Relaxed structures: I41/a SrAu2O4(100) on P42/nmc HfO2(101)

1 cell of SrAu2O4(100) on 3 of HfO2(101), with [010] along [10-1]; the film is strained by +4.8% and +1.5% in the plane and −2.9% along its normal. The learned potential PET-MAD placed the film on the substrate, for up to three pairs of terminations. DFT then relaxed up to 6 Å on each side of the interface, with the rest of the substrate held and the rest of the film rigid, and the same atoms of each slab alone.

The interface (24 Au, 42 Hf, 132 O and 12 Sr atoms), relaxed in r2SCAN+rVV10:
210
Lattice="0 6.265 0 -10.6927 0 0 0 0 51.84" pbc="T T F"
O -8.926 5.683 6.784
O -5.362 5.683 6.784
O -1.798 5.683 6.784
O -7.128 2.238 6.988
O -3.564 2.238 6.988
O 0 2.238 6.988
Hf -8.917 1.302 7.619
Hf -5.352 1.302 7.619
Hf -1.788 1.302 7.619
Hf -10.681 4.524 7.715
Hf -7.116 4.524 7.715
Hf -3.552 4.524 7.715
O -8.907 3.644 8.3
O -5.343 3.644 8.3
O -1.778 3.644 8.3
O -7.134 0.114 8.544
O -3.57 0.114 8.544
O -0.006 0.114 8.544
O -8.915 1.509 9.686
O -5.35 1.509 9.686
O -1.786 1.509 9.686
O -10.691 4.261 9.949
O -7.126 4.261 9.949
O -3.562 4.261 9.949
Hf -8.911 3.38 10.545
Hf -5.347 3.38 10.545
Hf -1.783 3.38 10.545
Hf -10.692 0.277 10.589
Hf -7.127 0.277 10.589
Hf -3.563 0.277 10.589
O -8.91 5.679 11.172
O -5.346 5.679 11.172
O -1.782 5.679 11.172
O -7.128 2.149 11.439
O -3.564 2.149 11.439
O 0 2.149 11.439
O -8.911 3.565 12.629
O -5.346 3.565 12.629
O -1.782 3.565 12.629
O -7.128 0.022 12.913
O -3.564 0.022 12.913
O 0 0.022 12.913
Hf -7.128 2.3 13.504
Hf -3.564 2.3 13.504
Hf 0 2.3 13.504
Hf -8.911 5.433 13.504
Hf -5.346 5.433 13.504
Hf -1.782 5.433 13.504
O -8.911 1.446 14.095
O -5.346 1.446 14.095
O -1.782 1.446 14.095
O -7.128 4.168 14.379
O -3.564 4.168 14.379
O 0 4.168 14.379
O -8.911 5.593 15.56
O -5.346 5.593 15.56
O -1.782 5.593 15.56
O -7.128 2.05 15.844
O -3.564 2.05 15.844
O 0 2.05 15.844
Hf -8.911 1.196 16.435
Hf -5.346 1.196 16.435
Hf -1.782 1.196 16.435
Hf -7.128 4.328 16.435
Hf -3.564 4.328 16.435
Hf 0 4.328 16.435
O -8.911 3.474 17.026
O -5.346 3.474 17.026
O -1.782 3.474 17.026
O -7.128 6.196 17.31
O -3.564 6.196 17.31
O 0 6.196 17.31
O -8.911 1.356 18.491
O -5.346 1.356 18.491
O -1.782 1.356 18.491
O -7.128 4.077 18.776
O -3.564 4.077 18.776
O 0 4.077 18.776
Hf -7.128 0.091 19.366
Hf -3.564 0.091 19.366
Hf 0 0.091 19.366
Hf -8.911 3.223 19.366
Hf -5.346 3.223 19.366
Hf -1.782 3.223 19.366
O -8.911 5.502 19.957
O -5.346 5.502 19.957
O -1.782 5.502 19.957
O -7.128 1.959 20.241
O -3.564 1.959 20.241
O 0 1.959 20.241
O -5.326 3.314 21.389
O -1.738 3.4 21.427
O -8.902 3.428 21.487
O -0.072 6.088 21.636
O -7.106 6.046 21.708
O -3.576 6.165 21.767
Hf -3.597 2.039 22.299
Hf -7.155 2.09 22.3
Hf -10.625 2.285 22.285
Hf -5.343 5.173 22.324
Hf -8.998 5.363 22.265
Hf -1.818 5.243 22.391
O -8.94 1.187 22.715
O -1.645 1.344 22.946
O -5.434 1.235 23.028
O -3.606 3.919 23.054
O -6.835 3.896 23.205
O -0.104 4.166 23.236
O -8.621 5.251 24.296
O -2.318 5.57 24.424
O -5.217 5.339 24.481
O -3.59 1.81 24.594
O -7.367 1.986 24.73
O -10.272 2.179 24.708
Hf -1.522 1.2 25.04
Hf -3.649 3.92 25.124
Hf -5.448 1.072 25.248
Hf -7.052 4.192 25.198
O -1.777 3.21 25.444
Hf -10.681 4.152 25.359
O 0 6.151 25.36
Hf -8.834 0.761 25.468
O -5.455 3.087 25.901
O -6.908 6.06 26.194
O -8.987 4.104 26.575
O -4.212 0.722 27.003
O -1.339 1.258 27.224
O -3.766 4.39 27.181
O -8.951 1.244 27.348
Au -2.503 5.869 27.278
O -0.913 4.535 27.382
Au -9.877 4.501 28.4
Sr -5.872 5.601 28.475
Au -10.477 1.353 28.555
Sr -3.267 2.473 28.617
O -8.11 4.383 29.355
O -1.315 1.288 29.823
O -5.533 3.448 29.791
O -3.864 0.286 29.915
Au -7.374 2.583 29.888
O -9.201 1.686 30.088
Au -2.025 5.711 30.123
O -0.142 4.852 30.163
O -6.523 0.846 30.504
O -2.87 3.949 30.629
Sr -8.705 5.821 31.436
Au -4.758 1.055 31.528
Au -4.702 4.172 31.507
Sr -0.611 2.749 31.583
O -6.516 4.415 32.39
O -2.974 1.282 32.461
O -0.26 0.503 32.787
O -9.208 3.642 32.785
Au -7.409 2.709 32.996
Au -2.063 5.838 32.995
O -5.611 1.775 33.204
O -3.866 4.912 33.205
O -8.271 0.963 33.585
O -1.197 4.098 33.582
Au -10.081 1.139 34.494
Sr -3.417 2.709 34.492
Au -10.082 4.274 34.492
Sr -6.056 5.84 34.495
O -1.198 1.318 35.402
O -8.273 4.447 35.402
O -3.861 0.509 35.782
O -5.607 3.636 35.784
Au -7.409 2.706 35.992
Au -2.062 5.841 35.993
O -9.213 1.779 36.203
O -0.265 4.907 36.201
O -6.543 0.966 36.579
O -2.924 4.096 36.582
Au -4.735 1.141 37.49
Sr -0.71 2.708 37.492
Au -4.735 4.271 37.491
Sr -8.764 5.842 37.49
O -2.926 1.314 38.399
O -6.544 4.45 38.399
O -0.26 0.503 38.781
O -9.208 3.642 38.779
Au -7.409 2.709 38.991
Au -2.063 5.838 38.99
O -5.611 1.775 39.198
O -3.866 4.912 39.2
O -8.271 0.963 39.579
O -1.197 4.098 39.576
Au -10.08 1.166 40.488
Sr -3.381 2.737 40.51
Au -10.085 4.296 40.487
Sr -6.022 5.868 40.457
O -1.158 1.45 41.413
O -8.266 4.431 41.356
O -3.857 0.546 41.738
O -5.636 3.59 41.684
Au -7.429 2.663 41.946
Au -2.03 5.984 42.002
O -9.221 1.739 42.214
O -0.232 5.016 42.206
O -6.577 0.939 42.556
O -2.861 4.264 42.574
Au -4.728 1.276 43.426
Au -4.702 4.414 43.364
Sr -8.566 5.742 43.401
Sr -0.839 2.874 43.487
O -2.914 1.685 44.038
O -6.421 4.669 44.322
O -9.204 3.659 44.638
Au -7.364 2.991 44.811
O -5.693 1.979 45.023

The strained slab of I41/a SrAu2O4(100) alone (24 Au, 48 O and 12 Sr atoms), relaxed in r2SCAN+rVV10:
84
Lattice="0 6.265 0 -10.6927 0 0 0 0 32" pbc="T T F"
O -0.826 0.692 6.963
Au -2.244 5.598 7.182
O -4.006 4.787 7.346
O -0.874 4.26 7.649
O -8.805 6.197 7.612
Au -10.286 1.033 8.473
Sr -3.096 2.779 8.559
Au -9.844 4.572 8.564
Sr -6.035 5.59 8.565
O -8.089 4.402 9.52
O -1.263 1.417 9.581
O -3.865 0.544 9.789
O -5.543 3.496 9.809
Au -7.366 2.584 9.958
O -9.174 1.677 10.091
Au -2.07 5.865 10.08
O -0.327 4.853 10.387
O -6.511 0.854 10.527
O -2.922 4.103 10.614
Au -4.741 1.12 11.504
Au -4.724 4.237 11.519
Sr -8.767 5.837 11.519
Sr -0.641 2.703 11.578
O -2.948 1.308 12.442
O -6.529 4.424 12.423
O -0.26 0.503 12.802
O -9.207 3.641 12.8
Au -7.408 2.708 13.012
Au -2.062 5.838 13.011
O -5.611 1.774 13.219
O -3.866 4.911 13.221
O -8.27 0.962 13.6
O -1.197 4.097 13.597
Au -10.081 1.138 14.509
Sr -3.417 2.708 14.508
Au -10.081 4.273 14.508
Sr -6.056 5.839 14.51
O -1.197 1.317 15.418
O -8.272 4.446 15.417
O -3.861 0.508 15.797
O -5.606 3.635 15.799
Au -7.409 2.705 16.008
Au -2.062 5.84 16.009
O -9.212 1.778 16.218
O -0.264 4.907 16.216
O -6.543 0.965 16.595
O -2.924 4.095 16.598
Au -4.735 1.141 17.505
Sr -0.709 2.707 17.507
Au -4.734 4.271 17.507
Sr -8.763 5.841 17.505
O -2.926 1.313 18.415
O -6.543 4.45 18.415
O -0.26 0.503 18.797
O -9.207 3.641 18.795
Au -7.408 2.708 19.006
Au -2.062 5.838 19.005
O -5.611 1.774 19.214
O -3.866 4.911 19.215
O -8.27 0.962 19.595
O -1.197 4.097 19.592
Au -10.08 1.165 20.504
Sr -3.381 2.736 20.526
Au -10.085 4.295 20.502
Sr -6.022 5.867 20.472
O -1.158 1.449 21.429
O -8.266 4.43 21.371
O -5.635 3.589 21.7
O -3.857 0.545 21.753
Au -7.429 2.662 21.961
Au -2.03 5.983 22.017
O -9.22 1.738 22.23
O -0.231 5.015 22.222
O -6.577 0.938 22.572
O -2.861 4.263 22.59
Au -4.728 1.275 23.441
Au -4.701 4.413 23.379
Sr -8.566 5.742 23.417
Sr -0.839 2.873 23.502
O -2.914 1.684 24.054
O -6.421 4.668 24.337
O -9.203 3.658 24.654
Au -7.364 2.99 24.826
O -5.692 1.978 25.039
